Relaxed structures: Fm-3m GdSb(100) on Pm-3m MgPd(100)

1 cell of GdSb(100) on 2 of MgPd(100), with [01-1] along [011]; the film is strained by +0.9% and +0.9% in the plane and +0.0% along its normal. The learned potential PET-MAD placed the film on the substrate, for up to three pairs of terminations. DFT then relaxed up to 6 Å on each side of the interface, with the rest of the substrate held and the rest of the film rigid, and the same atoms of each slab alone.

The interface (4 Gd, 8 Mg, 8 Pd and 4 Sb atoms), relaxed in r2SCAN+rVV10:
24
Lattice="3.1422 3.1422 0 -3.1422 3.1422 0 0 0 35.84" pbc="T T F"
Mg -0.002 0.003 6.873
Mg -0.002 3.145 6.873
Pd -1.57 1.572 8.337
Pd 1.572 1.573 8.337
Mg -3.14 3.143 9.949
Mg 0.002 3.143 9.949
Pd -1.57 1.571 11.504
Pd -1.57 4.714 11.504
Mg -3.141 3.142 13.022
Mg 0.001 3.142 13.034
Pd -1.571 1.571 14.602
Pd 1.571 1.571 14.602
Mg 0 0 16.143
Mg -0.001 3.142 16.157
Pd 1.57 1.571 17.712
Pd 1.57 4.712 17.712
Sb -0.002 3.142 19.436
Gd 3.141 3.142 19.774
Gd -0.003 3.142 22.739
Sb 3.139 3.142 22.791
Sb -0.004 3.143 25.818
Gd 3.14 3.14 25.893
Gd -0.007 3.14 28.797
Sb 3.137 3.142 29.032

The strained slab of Fm-3m GdSb(100) alone (4 Gd and 4 Sb atoms), relaxed in r2SCAN+rVV10:
8
Lattice="3.1422 3.1422 0 -3.1422 3.1422 0 0 0 23.04" pbc="T T F"
Sb -0.008 3.141 6.751
Gd 3.135 3.141 6.968
Gd -0.008 3.14 9.909
Sb 3.135 3.14 9.993
Sb -0.008 3.139 13.022
Gd 3.135 3.136 13.098
Gd -0.012 3.136 16.001
Sb 3.132 3.138 16.237

The interface (4 Gd, 8 Mg, 8 Pd and 4 Sb atoms), relaxed in r2SCAN+rVV10:
24
Lattice="3.1422 3.1422 0 -3.1422 3.1422 0 0 0 35.84" pbc="T T F"
Pd 1.57 1.57 6.609
Pd 1.57 4.713 6.609
Mg -0.001 3.142 8.003
Mg 3.141 3.142 8.003
Pd -1.57 1.572 9.609
Pd 1.572 1.572 9.609
Mg -0.001 3.142 11.141
Mg 3.141 3.142 11.141
Pd 1.569 1.57 12.704
Pd 1.569 4.712 12.681
Mg -0.003 3.139 14.255
Mg 3.139 3.139 14.255
Pd 1.567 4.709 15.772
Pd 1.566 1.567 15.936
Mg -0.005 3.137 17.395
Mg 3.137 3.137 17.395
Sb 1.563 4.706 19.807
Gd 1.563 1.564 20.182
Gd 1.561 4.704 23.092
Sb 1.561 1.562 23.152
Gd -1.581 4.701 26.245
Sb 1.56 4.704 26.17
Gd 1.556 4.701 29.149
Sb 1.558 1.561 29.384
